Relaxed structures: Fddd TiSi2(010) on P212121 BeO2H2(001)

2 cells of TiSi2(010) on 2 of BeO2H2(001), with [100] along [010]; the film is strained by +4.2% and −4.5% in the plane and −0.2% along its normal. The learned potential PET-MAD placed the film on the substrate, for up to three pairs of terminations. DFT then relaxed up to 6 Å on each side of the interface, with the rest of the substrate held and the rest of the film rigid, and the same atoms of each slab alone.

The interface (20 Be, 40 H, 40 O, 24 Si and 12 Ti atoms), relaxed in r2SCAN+rVV10:
136
Lattice="0 4.5644 0 -8.8638 0 0 0 0 43.2" pbc="T T F"
H -5.21 2.675 6.734
H -0.778 2.675 6.734
O -4.994 1.785 7.021
O -0.562 1.785 7.021
Be -6.095 1.133 7.819
Be -1.663 1.133 7.819
H -8.133 1.938 7.858
H -3.701 1.938 7.858
O -5.893 4.243 8.291
O -1.461 4.243 8.291
O -7.297 1.91 8.428
O -2.865 1.91 8.428
H -4.958 4.068 8.501
H -0.526 4.068 8.501
Be -6.795 3.239 9.205
Be -2.363 3.239 9.205
H -7.879 0.481 9.596
H -3.447 0.481 9.596
O -8.04 4.101 9.76
O -3.608 4.101 9.76
O -5.831 2.744 10.431
O -1.399 2.744 10.431
H -5.631 1.801 10.579
H -1.199 1.801 10.579
Be -4.592 3.645 10.977
Be -0.16 3.645 10.977
H -7.232 2.614 11.585
H -2.8 2.614 11.585
O -5.171 0.413 11.692
O -0.74 0.413 11.692
O -8.124 2.695 11.983
O -3.692 2.695 11.983
H -6.064 0.332 12.09
H -1.632 0.332 12.09
Be -8.706 1.366 12.695
Be -4.274 1.366 12.695
H -7.672 4.073 13.088
H -3.24 4.073 13.088
O -7.468 0.455 13.239
O -3.037 0.455 13.239
O -5.253 1.827 13.914
O -0.821 1.827 13.914
H -5.456 2.773 14.066
H -1.024 2.773 14.066
Be -6.489 0.917 14.458
Be -2.058 0.917 14.458
H -8.28 1.95 15.063
H -3.848 1.95 15.063
O -5.908 4.152 15.171
O -1.476 4.152 15.171
O -7.387 1.87 15.462
O -2.955 1.87 15.462
H -5.016 4.232 15.569
H -0.584 4.232 15.569
Be -6.806 3.199 16.174
Be -2.374 3.199 16.174
H -7.84 0.491 16.566
H -3.408 0.491 16.566
O -8.043 4.11 16.718
O -3.611 4.11 16.718
O -5.827 2.737 17.393
O -1.395 2.737 17.393
H -5.624 1.791 17.544
H -1.192 1.791 17.544
Be -4.59 3.648 17.937
Be -0.158 3.648 17.937
H -7.232 2.614 18.542
H -2.8 2.614 18.542
O -5.171 0.413 18.649
O -0.74 0.413 18.649
O -8.124 2.695 18.94
O -3.692 2.695 18.94
H -6.064 0.332 19.048
H -1.632 0.332 19.048
Be -8.713 1.367 19.659
Be -4.272 1.371 19.65
H -3.264 4.05 20.027
O -3.064 0.425 20.206
H -7.635 4.117 20.177
O -7.457 0.505 20.252
O -5.26 1.922 20.832
O -0.869 1.789 20.874
H -1.11 2.721 21.019
H -5.383 2.875 20.965
Be -6.501 1.105 21.445
Be -2.119 0.879 21.453
H -8.343 2.175 21.888
H -3.956 1.877 22.002
O -3.034 1.885 22.325
O -7.435 2.221 22.254
O -1.588 4.117 22.257
O -5.925 4.389 22.285
H -0.771 4.31 22.797
H -5.116 4.457 22.823
Be -2.598 3.186 23.045
Be -7.05 3.547 23.087
H -8.015 0.894 23.206
O -8.192 4.555 23.549
O -3.675 3.824 23.969
H -3.414 0.159 24.257
Si -1.337 1.683 25.296
Si -6.476 2.804 25.299
Ti -7.982 0.405 25.63
Ti -3.525 2.748 25.787
Si -1.279 3.846 26.558
Si -5.54 1.307 26.674
Si -3.396 0.387 27.07
Si -8.061 2.706 27.079
Ti -5.716 3.735 27.821
Ti -1.273 1.532 27.92
Si -7.924 0.369 28.591
Si -3.493 2.664 28.581
Si -5.705 1.486 29.175
Si -1.269 3.804 29.175
Ti -7.907 2.646 29.846
Ti -3.48 0.377 29.864
Si -1.265 1.507 30.643
Si -5.697 3.79 30.643
Si -7.914 0.366 31.236
Si -3.482 2.648 31.236
Ti -5.701 1.509 31.953
Ti -1.269 3.792 31.953
Si -3.489 0.367 32.651
Si -7.921 2.649 32.651
Si -1.268 1.509 33.231
Si -5.7 3.792 33.231
Ti -7.917 0.356 33.999
Ti -3.485 2.639 33.999
Si -5.713 1.522 34.693
Si -1.281 3.804 34.693
Si -3.39 0.289 35.111
Si -7.822 2.572 35.111
Ti -1.272 1.565 36.019
Ti -5.704 3.847 36.019
Si -4.253 1.778 36.63
Si -8.684 4.06 36.63

The strained slab of Fddd TiSi2(010) alone (24 Si and 12 Ti atoms), relaxed in r2SCAN+rVV10:
36
Lattice="0 4.5644 0 -8.8638 0 0 0 0 25.6" pbc="T T F"
Si -2.244 0.476 7.083
Si -5.907 3.575 7.087
Ti -7.963 0.326 7.675
Ti -3.547 2.665 7.669
Si -5.752 1.415 8.373
Si -1.175 3.617 8.542
Si -7.887 2.585 8.86
Si -3.666 0.379 9.017
Ti -1.344 1.428 9.662
Ti -5.763 3.741 9.756
Si -7.98 0.318 10.428
Si -3.548 2.6 10.463
Si -5.749 1.45 11.023
Si -1.316 3.724 11.035
Ti -3.518 0.314 11.734
Ti -7.954 2.601 11.717
Si -1.31 1.454 12.497
Si -5.742 3.736 12.497
Si -7.96 0.312 13.09
Si -3.528 2.595 13.09
Ti -5.746 1.455 13.807
Ti -1.315 3.738 13.807
Si -3.535 0.313 14.505
Si -7.967 2.595 14.505
Si -1.314 1.456 15.085
Si -5.746 3.738 15.085
Ti -7.963 0.302 15.854
Ti -3.531 2.585 15.854
Si -5.759 1.468 16.548
Si -1.327 3.75 16.548
Si -3.436 0.236 16.965
Si -7.867 2.518 16.965
Ti -1.318 1.511 17.873
Ti -5.75 3.793 17.873
Si -4.298 1.724 18.484
Si -8.73 4.006 18.484

The interface (20 Be, 40 H, 40 O, 24 Si and 12 Ti atoms), relaxed in r2SCAN+rVV10:
136
Lattice="0 4.5644 0 -8.8638 0 0 0 0 43.2" pbc="T T F"
H -8.188 1.941 6.55
H -3.756 1.941 6.55
O -7.408 1.761 7.076
O -2.976 1.761 7.076
H -7.759 0.419 7.865
H -3.327 0.419 7.865
Be -6.973 2.905 7.953
Be -2.541 2.905 7.953
O -7.876 4.099 8.313
O -3.444 4.099 8.313
O -5.723 2.715 8.862
O -1.291 2.715 8.862
H -5.451 1.787 8.987
H -1.019 1.787 8.987
Be -4.52 3.678 9.423
Be -0.088 3.678 9.423
O -5.131 0.407 10.162
O -0.699 0.407 10.162
H -7.197 2.579 10.199
H -2.765 2.579 10.199
H -6.043 0.318 10.491
H -1.611 0.318 10.491
O -8.115 2.691 10.489
O -3.683 2.691 10.489
Be -8.707 1.354 11.193
Be -4.276 1.354 11.193
H -7.672 4.073 11.584
H -3.24 4.073 11.584
O -7.468 0.455 11.736
O -3.037 0.455 11.736
O -5.253 1.827 12.411
O -0.821 1.827 12.411
H -5.456 2.773 12.562
H -1.024 2.773 12.562
Be -6.489 0.917 12.955
Be -2.058 0.917 12.955
H -8.28 1.95 13.56
H -3.848 1.95 13.56
O -5.908 4.152 13.667
O -1.476 4.152 13.667
O -7.387 1.87 13.958
O -2.955 1.87 13.958
H -5.016 4.232 14.066
H -0.584 4.232 14.066
Be -6.806 3.199 14.671
Be -2.374 3.199 14.671
H -7.84 0.491 15.063
H -3.408 0.491 15.063
O -8.043 4.11 15.214
O -3.611 4.11 15.214
O -5.827 2.737 15.89
O -1.395 2.737 15.89
H -5.624 1.791 16.041
H -1.192 1.791 16.041
Be -4.59 3.648 16.433
Be -0.158 3.648 16.433
H -7.232 2.614 17.038
H -2.8 2.614 17.038
O -5.171 0.413 17.146
O -0.74 0.413 17.146
O -8.124 2.695 17.437
O -3.692 2.695 17.437
H -6.064 0.332 17.544
H -1.632 0.332 17.544
Be -8.706 1.366 18.149
Be -4.274 1.366 18.149
H -7.672 4.073 18.542
H -3.24 4.073 18.542
O -7.468 0.455 18.693
O -3.037 0.455 18.693
O -5.253 1.827 19.369
O -0.821 1.827 19.369
H -5.451 2.772 19.512
H -0.992 2.773 19.521
Be -6.482 0.92 19.921
Be -2.07 0.945 19.904
H -3.887 1.968 20.531
O -5.846 4.157 20.614
O -1.484 4.176 20.616
H -8.209 1.968 20.742
O -2.987 1.888 20.898
H -0.579 4.31 20.933
O -7.277 1.862 20.996
H -4.95 4.301 20.953
Be -2.296 3.137 21.63
Be -6.633 3.179 21.703
H -3.243 0.51 22.103
H -7.704 0.447 22.215
O -7.865 4.055 22.295
O -3.381 4.154 22.407
O -1.09 2.467 22.482
O -5.546 2.809 22.823
H -1.183 1.636 22.989
H -5.52 1.89 23.169
Be -0.187 3.537 23.165
Be -4.549 3.853 23.484
H -1.96 4.431 23.721
O -1.025 0.109 23.841
O -5.37 0.55 24.104
H -6.286 0.233 24.185
Si -8.259 1.9 25.344
Si -3.092 3.054 25.475
Ti -5.174 1.786 25.893
Ti -0.735 4.179 25.877
Si -2.935 0.787 26.697
Si -7.165 3.217 26.836
Si -5.04 4.18 27.224
Si -0.85 1.878 27.262
Ti -7.373 0.826 27.934
Ti -2.927 3.049 28.072
Si -5.152 1.907 28.722
Si -0.714 4.208 28.747
Si -2.924 0.783 29.318
Si -7.358 3.086 29.304
Ti -0.696 1.933 30.008
Ti -5.132 4.199 30.007
Si -7.349 0.783 30.785
Si -2.917 3.065 30.785
Si -5.131 1.924 31.378
Si -0.699 4.206 31.378
Ti -2.913 0.785 32.095
Ti -7.345 3.067 32.095
Si -0.692 1.925 32.793
Si -5.124 4.207 32.793
Si -7.345 0.785 33.373
Si -2.913 3.067 33.373
Ti -5.128 1.914 34.142
Ti -0.696 4.196 34.142
Si -2.9 0.797 34.836
Si -7.332 3.079 34.836
Si -0.792 1.847 35.253
Si -5.224 4.129 35.253
Ti -7.341 0.841 36.161
Ti -2.909 3.123 36.161
Si -4.361 1.054 36.772
Si -8.793 3.336 36.772
